Relaxed surfaces of HSc6C3Sb2F (P3m1)

Miller indices refer to the conventional cell with roughly a = 3.4 Å, c = 20.0 Å. A slab's termination, or an adsorbate's site, needn't be the most stable one. Unless it was free, the lattice is the bulk crystal's, which may come from another functional.

A (0001) slab (3 C, 1 F, 1 H, 2 Sb and 6 Sc atoms), relaxed in r2SCAN with the first 5 atoms held:
13
Lattice="3.4006 0 0 -1.7003 2.945 0 0 0 33.5199" pbc="T T F"
Sb 0 1.963 13.081
Sc 1.7 0.982 15.44
C 0 0 16.641
Sc 0 1.963 17.838
Sb 1.7 0.982 20.194
H 1.7 0.982 7.296
Sc 0 1.963 8.279
C 0 0 9.533
Sc 1.7 0.982 10.709
Sc 0 1.963 22.55
C 0 0 23.733
Sc 1.7 0.982 24.995
F 0 1.963 26.074

A (10-11) slab (12 C, 4 F, 4 H, 8 Sb and 24 Sc atoms), relaxed in r2SCAN with the first 26 atoms held:
52
Lattice="3.4006 0 0 1.7003 20.2834 0 0 0 28.5592" pbc="T T F"
Sc 1.7 8.041 11.678
Sc 3.401 15.204 11.736
C 3.401 2.06 11.792
F 3.401 18.701 12.25
Sb 1.7 12.745 12.368
Sc 1.7 0.649 12.577
C 3.401 9.087 12.823
Sc 1.7 17.469 13.061
Sb 1.7 5.422 13.278
H 1.7 19.992 13.431
Sc 3.401 2.924 13.903
C 3.401 16.109 13.854
Sc 1.7 10.129 13.968
Sc 3.401 7.614 14.591
C 1.7 1.632 14.706
Sc 1.7 14.776 14.65
F 1.7 18.274 15.163
Sb 3.401 12.318 15.282
Sc 3.401 0.222 15.491
C 1.7 8.66 15.737
Sc 3.401 17.041 15.975
Sb 3.401 4.995 16.191
H 3.401 19.564 16.345
Sc 1.7 2.496 16.817
C 1.7 15.682 16.767
Sc 3.401 9.701 16.882
Sb 1.7 6.234 7.396
Sc 3.401 3.742 8.199
Sc 3.401 8.397 8.844
C 1.7 2.508 8.958
F 1.7 19.068 9.273
Sc 3.401 1.059 9.712
C 1.7 9.386 9.928
Sc 3.401 17.941 10.297
Sb 3.401 5.832 10.353
H 1.7 0.091 10.535
Sc 1.7 3.35 11.021
Sc 3.401 10.532 11.02
C 1.7 16.623 11.019
C 3.401 1.117 17.515
Sc 1.7 7.212 17.54
Sc 3.401 14.341 17.537
F 3.401 17.837 18.039
Sb 1.7 11.894 18.221
Sc 3.401 20.091 18.279
C 3.401 8.356 18.633
Sc 1.7 16.617 18.855
H 1.7 19.157 19.364
C 3.401 15.201 19.59
Sc 1.7 9.339 19.725
Sc 1.7 13.953 20.37
Sb 3.401 11.491 21.211

A (20-21) slab (24 C, 8 F, 8 H, 16 Sb and 48 Sc atoms), relaxed in r2SCAN with the first 61 atoms held:
104
Lattice="3.4006 0 0 1.7003 40.2449 0 0 0 30.2803" pbc="T T F"
Sc 3.401 35.628 11.743
C 3.401 9.591 11.801
Sc 1.7 23.752 11.856
F 3.401 39.153 12.001
Sc 1.7 1.157 12.166
Sc 1.7 28.48 12.203
C 3.401 16.669 12.32
Sb 1.7 5.969 12.519
Sb 1.7 33.221 12.55
C 3.401 22.522 12.75
Sc 1.7 10.713 12.868
Sc 1.7 37.982 12.9
H 3.401 0.281 13.086
Sc 1.7 15.397 13.211
Sc 3.401 3.522 13.324
C 3.401 29.606 13.269
F 1.7 18.923 13.47
Sc 1.7 21.172 13.635
Sc 3.401 8.249 13.671
C 3.401 36.684 13.789
Sb 3.401 12.991 14.019
Sb 1.7 25.983 13.988
C 1.7 2.292 14.218
Sc 1.7 30.728 14.336
Sc 3.401 17.752 14.368
H 3.401 20.296 14.555
C 1.7 9.375 14.738
Sc 1.7 35.412 14.68
Sc 3.401 23.537 14.793
F 1.7 38.937 14.938
Sc 3.401 0.942 15.103
Sc 3.401 28.264 15.14
C 1.7 16.454 15.257
Sb 3.401 5.753 15.456
Sb 3.401 33.006 15.488
C 1.7 22.306 15.687
Sc 3.401 10.497 15.805
Sc 3.401 37.767 15.837
H 1.7 0.065 16.023
Sc 3.401 15.182 16.148
C 1.7 29.39 16.207
Sc 1.7 3.306 16.261
F 3.401 18.707 16.407
Sc 1.7 8.034 16.608
Sc 3.401 20.957 16.572
C 1.7 36.468 16.726
Sb 3.401 25.768 16.925
Sb 1.7 12.776 16.956
C 3.401 2.076 17.155
Sc 1.7 17.537 17.305
Sc 3.401 30.512 17.273
H 1.7 20.08 17.492
Sc 3.401 35.197 17.617
C 3.401 9.16 17.675
Sc 1.7 23.321 17.73
F 3.401 38.722 17.876
Sc 1.7 0.726 18.041
Sc 1.7 28.049 18.077
C 3.401 16.238 18.194
Sb 1.7 5.537 18.394
Sb 1.7 32.79 18.425
Sc 3.401 3.843 7.668
Sb 1.7 26.364 8.054
C 1.7 2.732 8.411
Sc 3.401 23.931 9.026
F 1.7 39.3 9.019
Sb 3.401 6.337 9.052
Sc 3.401 1.346 9.332
Sc 3.401 28.627 9.348
C 1.7 22.756 9.873
Sc 3.401 38.249 10.113
H 1.7 0.444 10.176
Sc 1.7 3.818 10.419
C 1.7 29.693 10.359
F 3.401 19.058 10.484
Sc 3.401 21.366 10.747
Sc 1.7 8.455 10.804
C 1.7 36.988 10.926
Sb 3.401 26.178 11.033
C 3.401 2.503 11.268
Sc 3.401 30.915 11.366
Sc 1.7 17.978 11.555
H 1.7 20.474 11.635
C 3.401 21.996 18.528
Sc 1.7 10.301 18.712
Sc 1.7 37.556 18.756
Sc 1.7 14.964 19.061
C 3.401 29.278 19.101
H 1.7 40.095 19.141
F 1.7 18.486 19.299
Sc 1.7 20.746 19.382
Sc 3.401 7.851 19.548
C 3.401 36.191 19.593
Sb 3.401 12.582 19.924
Sc 1.7 30.33 20.118
Sc 3.401 17.335 20.206
H 3.401 19.886 20.533
Sc 1.7 34.994 20.453
C 1.7 9.099 20.566
C 1.7 15.981 21.044
Sb 3.401 32.592 21.441
Sc 3.401 10.131 21.583
Sc 3.401 14.797 21.916
Sb 1.7 12.402 22.916

A (10-12) slab (12 C, 4 F, 4 H, 8 Sb and 24 Sc atoms), relaxed in r2SCAN with the first 23 atoms held:
52
Lattice="3.4006 0 0 0 20.915 0 0 0 27.5421" pbc="T T F"
Sb 1.7 4.291 11.495
C 0 7.983 11.556
Sb 1.7 11.669 11.615
Sc 0 1.73 11.767
F 0 17.584 12.327
C 1.7 0.339 12.381
Sc 1.7 8.855 12.835
Sc 1.7 16.25 12.959
Sc 0 19.748 12.963
Sc 0 6.278 13.102
C 0 14.793 13.555
H 1.7 18.697 13.677
Sc 1.7 13.362 14.158
Sb 0 3.462 14.321
C 1.7 7.154 14.382
Sb 0 10.84 14.441
Sc 1.7 0.9 14.593
F 1.7 16.754 15.153
C 0 20.424 15.207
Sc 0 8.026 15.661
Sc 0 15.421 15.785
Sc 1.7 18.919 15.788
Sc 1.7 5.449 15.927
Sc 0 7.892 7.651
Sb 0 5.107 8.106
C 1.7 8.681 8.748
Sc 1.7 2.594 9.043
F 1.7 18.388 9.397
C 0 1.232 9.614
Sc 0 9.637 10.037
Sc 1.7 20.599 10.153
Sc 1.7 6.997 10.272
Sc 0 17.166 10.28
C 1.7 15.738 10.803
H 0 19.483 10.837
Sc 0 14.254 11.293
C 1.7 13.973 16.364
H 0 17.813 16.486
Sc 0 12.539 16.953
Sb 1.7 2.639 17.23
C 0 6.486 17.176
Sb 1.7 10.01 17.318
Sc 0 0.029 17.431
F 0 15.902 17.924
C 1.7 19.462 17.927
Sc 1.7 7.22 18.4
Sc 0 18.074 18.48
Sc 1.7 14.618 18.584
C 0 13.108 19.108
H 1.7 16.933 19.432
Sc 1.7 11.772 19.709
Sb 0 9.207 20.157

A (10-10) slab (12 C, 4 F, 4 H, 8 Sb and 24 Sc atoms), relaxed in r2SCAN with the first 26 atoms held:
52
Lattice="3.4006 0 0 0 20.0685 0 0 0 29.625" pbc="T T F"
Sc 1.7 1.665 12.358
Sb 1.7 6.489 12.358
Sc 1.7 11.246 12.358
Sc 1.7 15.943 12.358
F 1.7 19.478 12.358
H 0 0.858 13.34
Sc 0 4.108 13.34
Sc 0 8.848 13.34
Sb 0 13.602 13.34
Sc 0 18.376 13.34
C 1.7 2.946 14.322
C 1.7 10.049 14.322
C 1.7 17.146 14.322
Sc 0 1.665 15.303
Sb 0 6.489 15.303
Sc 0 11.246 15.303
Sc 0 15.943 15.303
F 0 19.478 15.303
H 1.7 0.858 16.285
Sc 1.7 4.108 16.285
Sc 1.7 8.848 16.285
Sb 1.7 13.602 16.285
Sc 1.7 18.376 16.285
C 0 2.946 17.267
C 0 10.049 17.267
C 0 17.146 17.267
Sc 0 3.988 7.667
C 1.7 2.941 8.497
Sb 0 6.576 8.852
F 0 19.401 9.37
Sc 0 1.635 9.522
H 1.7 0.798 10.427
Sc 1.7 4.187 10.417
Sc 1.7 8.775 10.482
Sc 1.7 18.437 10.542
C 0 2.937 11.365
C 0 9.921 11.419
C 0 17.239 11.445
Sc 1.7 1.73 18.158
Sc 1.7 11.27 18.217
Sc 1.7 15.955 18.23
F 1.7 19.474 18.191
Sb 1.7 6.506 18.355
Sc 0 8.896 19.248
Sc 0 18.428 19.187
Sb 0 13.644 19.272
H 0 0.852 19.354
C 1.7 17.126 20.127
C 1.7 10.227 20.165
Sc 0 11.324 21.099
Sc 0 16.021 21.084
Sb 1.7 13.697 22.252

A (10-13) slab (12 C, 4 F, 4 H, 8 Sb and 24 Sc atoms), relaxed in r2SCAN with the first 23 atoms held:
52
Lattice="3.4006 0 0 1.7003 21.9272 0 0 0 25.7492" pbc="T T F"
F 1.7 17.431 10.835
Sc 3.401 0.595 10.931
Sb 1.7 3.17 10.992
Sc 3.401 16.027 11.289
C 3.401 21.064 11.361
C 3.401 6.824 11.528
C 1.7 14.506 11.692
Sc 1.7 19.496 11.743
Sb 1.7 10.472 12.061
Sc 3.401 13.009 12.106
H 3.401 18.361 12.317
Sc 3.401 4.934 12.841
Sc 1.7 7.524 12.908
F 3.401 16.245 13.53
Sc 3.401 21.336 13.626
Sb 3.401 1.983 13.687
Sc 1.7 14.841 13.984
C 1.7 19.877 14.057
C 1.7 5.637 14.223
C 3.401 13.319 14.387
Sc 3.401 18.309 14.439
Sb 3.401 9.285 14.756
Sc 1.7 11.823 14.801
Sc 3.401 7.206 7.599
Sb 3.401 4.386 7.739
F 3.401 18.632 8.036
Sc 1.7 1.788 8.336
C 3.401 0.371 8.733
Sc 1.7 17.281 8.75
C 1.7 7.811 8.795
C 3.401 15.817 9.088
Sc 3.401 20.692 9.066
Sb 3.401 11.701 9.215
Sc 1.7 14.259 9.383
H 1.7 19.512 9.611
Sc 1.7 6.028 10.137
Sc 3.401 8.728 10.108
H 1.7 17.104 14.993
Sc 1.7 3.743 15.638
Sc 3.401 6.436 15.616
F 1.7 15.012 16.198
Sc 1.7 20.098 16.331
Sb 1.7 0.786 16.483
C 3.401 18.571 16.627
Sc 3.401 13.636 16.678
C 3.401 4.655 16.957
C 1.7 12.061 16.995
Sc 1.7 17.112 17.003
Sc 3.401 10.629 17.406
H 3.401 15.902 17.816
Sb 1.7 8.069 18.008
Sc 1.7 5.253 18.153
